Relaxed structures: P-3m1 Ta2C(0001) on I41/a CaMoO4(101)

8 cells of Ta2C(0001) on 2 of CaMoO4(101), with [1-100] along [010]; the film is strained by +0.3% and −3.1% in the plane and +1.1% along its normal. The learned potential PET-MAD placed the film on the substrate, for up to three pairs of terminations. DFT then relaxed up to 6 Å on each side of the interface, with the rest of the substrate held and the rest of the film rigid, and the same atoms of each slab alone.

The interface (24 C, 16 Ca, 16 Mo, 64 O and 48 Ta atoms), relaxed in r2SCAN+rVV10:
168
Lattice="5.2092 0 0 0 12.4472 0 0 0 46.08" pbc="T T F"
O 1.528 5.68 6.928
O 4.133 11.903 6.928
O 3.224 3.433 7.333
O 0.619 9.657 7.333
Ca 2.656 1.229 7.354
Ca 0.052 7.452 7.354
O 0.702 2.511 7.845
O 3.307 8.735 7.845
Mo 2.566 4.871 8.097
Mo 5.171 11.095 8.097
O 3.959 5.946 8.436
O 1.354 12.17 8.436
O 3.961 1.038 9.181
O 1.357 7.262 9.181
Mo 0.012 2.276 9.437
Mo 2.616 8.499 9.437
O 1.731 4.484 9.639
O 4.336 10.707 9.639
O 4.386 3.67 10.161
O 1.781 9.893 10.161
O 1.32 1.719 10.508
O 3.925 7.942 10.508
Ca 5.201 5.879 10.596
Ca 2.596 12.103 10.596
O 3.952 1.324 11.84
Ca 2.6 3.356 11.751
O 1.348 7.548 11.84
Ca 5.205 9.579 11.751
O 3.404 5.59 12.215
O 0.799 11.813 12.215
O 0.799 4.781 12.588
O 3.404 11.005 12.588
Mo 0 0.773 12.956
Mo 2.605 6.997 12.956
O 1.262 1.987 13.277
O 3.866 8.211 13.277
O 3.947 3.217 13.818
O 1.343 9.44 13.818
Mo 0 4.43 14.139
Mo 2.605 10.654 14.139
O 4.41 0.422 14.507
O 1.805 6.646 14.507
O 4.41 5.838 14.88
O 1.805 12.061 14.88
Ca 2.605 1.863 15.322
O 1.262 3.886 15.27
Ca 0 8.087 15.322
O 3.866 10.109 15.27
Ca 2.605 5.52 16.505
Ca 0 11.744 16.505
O 3.947 3.498 16.556
O 1.343 9.722 16.556
O 0.799 1.546 16.946
O 3.404 7.77 16.946
O 3.404 0.738 17.319
O 0.799 6.961 17.319
Mo 0 2.954 17.687
Mo 2.605 9.177 17.687
O 1.262 4.167 18.008
O 3.866 10.391 18.008
O 3.947 5.397 18.549
O 1.343 11.62 18.549
Mo 2.605 0.387 18.87
Mo 0 6.61 18.87
O 4.41 2.603 19.238
O 1.805 8.826 19.238
O 1.805 1.794 19.611
O 4.41 8.018 19.611
O 1.251 6.081 19.992
Ca 5.178 10.239 19.957
Ca 2.645 4.062 20.074
O 3.796 12.301 20.076
Ca 0.176 1.404 21.349
Ca 2.563 7.708 21.252
O 3.339 9.975 21.311
O 1.149 11.67 21.263
O 3.758 5.644 21.547
O 1.287 4.087 21.976
O 3.962 3.089 22.052
Mo 2.708 11.413 22.159
Mo 4.861 4.559 22.504
O 3.991 0.169 22.714
O 0.77 6.689 22.85
O 0.25 9.414 22.95
O 1.61 0.813 23.122
O 3.402 7.54 23.41
O 2.383 10.68 23.685
Mo 5.063 7.95 23.847
Ca 2.331 5.434 23.853
Ca 0.282 11.546 23.952
O 4.703 4.84 24.315
Mo 2.806 1.558 24.357
O 4.639 1.976 24.592
O 2.226 3.331 24.588
O 1.387 8.217 25.346
O 4.161 9.705 25.429
Ta 4.828 1.763 26.529
Ta 4.837 5.063 26.527
Ta 2.163 3.436 26.572
Ta 2.215 0.305 26.656
Ta 2.186 6.644 26.717
Ta 4.887 8.137 26.686
Ta 2.308 9.643 26.66
Ta 4.843 11.133 26.833
C 3.962 3.431 27.769
C 3.971 0.319 27.946
C 1.365 1.877 27.893
C 1.337 5.008 27.881
C 3.972 6.54 27.901
C 1.387 8.117 28.019
C 1.382 11.176 27.998
C 3.97 9.633 28.058
Ta 3.119 1.903 29.127
Ta 0.477 3.438 29.118
Ta 3.104 4.969 29.122
Ta 0.517 0.345 29.205
Ta 0.493 6.515 29.192
Ta 3.131 8.065 29.238
Ta 3.111 11.233 29.236
Ta 0.538 9.656 29.256
Ta 2.299 0.32 31.639
Ta 4.903 1.875 31.639
Ta 2.299 3.431 31.639
Ta 4.903 4.987 31.639
Ta 2.299 6.543 31.639
Ta 4.903 8.099 31.639
Ta 2.299 9.655 31.639
Ta 4.903 11.211 31.639
C 4.037 0.321 32.91
C 1.432 1.876 32.91
C 4.037 3.432 32.91
C 1.432 4.988 32.91
C 4.037 6.544 32.91
C 1.432 8.1 32.91
C 4.037 9.656 32.91
C 1.432 11.212 32.91
Ta 0.566 0.32 34.182
Ta 3.171 1.876 34.182
Ta 0.566 3.432 34.182
Ta 3.171 4.988 34.182
Ta 0.566 6.544 34.182
Ta 3.171 8.1 34.182
Ta 0.566 9.656 34.182
Ta 3.171 11.211 34.182
Ta 2.35 0.317 36.606
Ta 4.954 1.873 36.606
Ta 2.35 3.429 36.606
Ta 4.954 4.984 36.606
Ta 2.35 6.54 36.606
Ta 4.954 8.096 36.606
Ta 2.35 9.652 36.606
Ta 4.954 11.208 36.606
C 4.089 0.318 37.881
C 1.484 1.874 37.881
C 4.089 3.43 37.881
C 1.484 4.986 37.881
C 4.089 6.542 37.881
C 1.484 8.098 37.881
C 4.089 9.654 37.881
C 1.484 11.21 37.881
Ta 0.614 0.32 39.167
Ta 3.219 1.876 39.167
Ta 0.614 3.432 39.167
Ta 3.219 4.988 39.167
Ta 0.614 6.544 39.167
Ta 3.219 8.1 39.167
Ta 0.614 9.656 39.167
Ta 3.219 11.211 39.167

The slab of I41/a CaMoO4(101) alone (16 Ca, 16 Mo and 64 O atoms), relaxed in r2SCAN+rVV10:
96
Lattice="5.2092 0 0 0 12.4472 0 0 0 32" pbc="T T F"
O 1.528 5.68 7.016
O 4.133 11.903 7.016
Ca 2.656 1.229 7.443
O 3.224 3.433 7.421
Ca 0.052 7.452 7.443
O 0.619 9.657 7.421
O 0.702 2.511 7.933
O 3.307 8.735 7.933
Mo 2.566 4.871 8.185
Mo 5.171 11.095 8.185
O 3.959 5.946 8.524
O 1.354 12.17 8.524
O 3.961 1.038 9.269
O 1.357 7.262 9.269
Mo 0.012 2.276 9.525
Mo 2.616 8.499 9.525
O 1.731 4.484 9.727
O 4.336 10.707 9.727
O 4.386 3.67 10.249
O 1.781 9.893 10.249
O 1.32 1.719 10.596
O 3.925 7.942 10.596
Ca 5.201 5.879 10.684
Ca 2.596 12.103 10.684
Ca 2.6 3.356 11.839
Ca 5.205 9.579 11.839
O 3.952 1.324 11.928
O 1.348 7.548 11.928
O 3.404 5.59 12.303
O 0.799 11.813 12.303
O 0.799 4.781 12.676
O 3.404 11.005 12.676
Mo 0 0.773 13.044
Mo 2.605 6.997 13.044
O 1.262 1.987 13.365
O 3.866 8.211 13.365
O 3.947 3.217 13.906
O 1.343 9.44 13.906
Mo 0 4.43 14.227
Mo 2.605 10.654 14.227
O 4.41 0.422 14.595
O 1.805 6.646 14.595
O 4.41 5.838 14.968
O 1.805 12.061 14.968
Ca 2.605 1.863 15.41
O 1.262 3.886 15.358
Ca 0 8.087 15.41
O 3.866 10.109 15.358
O 3.947 3.498 16.645
Ca 2.605 5.52 16.593
O 1.343 9.722 16.645
Ca 0 11.744 16.593
O 0.799 1.546 17.035
O 3.404 7.77 17.035
O 3.404 0.738 17.407
O 0.799 6.961 17.407
Mo 0 2.954 17.775
Mo 2.605 9.177 17.775
O 1.262 4.167 18.096
O 3.866 10.391 18.096
O 3.947 5.397 18.637
O 1.343 11.62 18.637
Mo 2.605 0.387 18.958
Mo 0 6.61 18.958
O 4.41 2.603 19.326
O 1.805 8.826 19.326
O 1.805 1.794 19.699
O 4.41 8.018 19.699
O 1.253 6.056 20.079
O 3.858 12.28 20.079
Ca 2.61 4.031 20.161
Ca 0.005 10.255 20.161
Ca 0.01 1.506 21.315
Ca 2.615 7.73 21.315
O 3.898 5.672 21.397
O 1.294 11.895 21.397
O 0.829 3.716 21.759
O 3.433 9.939 21.759
O 3.477 2.895 22.259
O 0.872 9.118 22.259
Mo 5.205 5.117 22.473
Mo 2.6 11.34 22.473
O 3.861 0.13 22.737
O 1.257 6.354 22.737
O 1.253 1.433 23.471
O 3.858 7.656 23.471
Mo 2.644 2.516 23.801
Mo 0.039 8.739 23.801
O 4.51 4.873 24.059
O 1.905 11.097 24.059
O 1.985 3.959 24.553
Ca 2.554 6.162 24.573
O 4.589 10.183 24.553
Ca 5.159 12.386 24.573
O 3.681 1.719 24.98
O 1.076 7.943 24.98

The strained slab of P-3m1 Ta2C(0001) alone (24 C and 48 Ta atoms), relaxed in r2SCAN+rVV10:
72
Lattice="5.2092 0 0 0 12.4472 0 0 0 25.6" pbc="T T F"
Ta 2.199 0.337 6.577
Ta 4.803 1.892 6.577
Ta 2.199 3.448 6.577
Ta 4.803 5.004 6.577
Ta 2.199 6.56 6.577
Ta 4.803 8.116 6.577
Ta 2.199 9.672 6.577
Ta 4.803 11.228 6.577
C 3.94 0.337 7.815
C 1.335 1.892 7.815
C 3.94 3.448 7.815
C 1.335 5.004 7.815
C 3.94 6.56 7.815
C 1.335 8.116 7.815
C 3.94 9.672 7.815
C 1.335 11.228 7.815
Ta 0.473 0.337 9.067
Ta 3.078 1.892 9.067
Ta 0.473 3.448 9.067
Ta 3.078 5.004 9.067
Ta 0.473 6.56 9.067
Ta 3.078 8.116 9.067
Ta 0.473 9.672 9.067
Ta 3.078 11.228 9.067
Ta 2.263 0.336 11.528
Ta 4.867 1.892 11.528
Ta 2.263 3.448 11.528
Ta 4.867 5.004 11.528
Ta 2.263 6.56 11.528
Ta 4.867 8.116 11.528
Ta 2.263 9.671 11.528
Ta 4.867 11.227 11.528
C 4.001 0.337 12.8
C 1.397 1.893 12.8
C 4.001 3.449 12.8
C 1.397 5.005 12.8
C 4.001 6.561 12.8
C 1.397 8.117 12.8
C 4.001 9.672 12.8
C 1.397 11.228 12.8
Ta 0.53 0.337 14.071
Ta 3.135 1.893 14.071
Ta 0.53 3.449 14.071
Ta 3.135 5.004 14.071
Ta 0.53 6.56 14.071
Ta 3.135 8.116 14.071
Ta 0.53 9.672 14.071
Ta 3.135 11.228 14.071
Ta 2.314 0.333 16.496
Ta 4.919 1.889 16.496
Ta 2.314 3.445 16.496
Ta 4.919 5.001 16.496
Ta 2.314 6.557 16.496
Ta 4.919 8.113 16.496
Ta 2.314 9.669 16.496
Ta 4.919 11.225 16.496
C 4.053 0.335 17.77
C 1.449 1.891 17.77
C 4.053 3.446 17.77
C 1.449 5.002 17.77
C 4.053 6.558 17.77
C 1.449 8.114 17.77
C 4.053 9.67 17.77
C 1.449 11.226 17.77
Ta 0.579 0.337 19.057
Ta 3.183 1.893 19.057
Ta 0.579 3.449 19.057
Ta 3.183 5.004 19.057
Ta 0.579 6.56 19.057
Ta 3.183 8.116 19.057
Ta 0.579 9.672 19.057
Ta 3.183 11.228 19.057
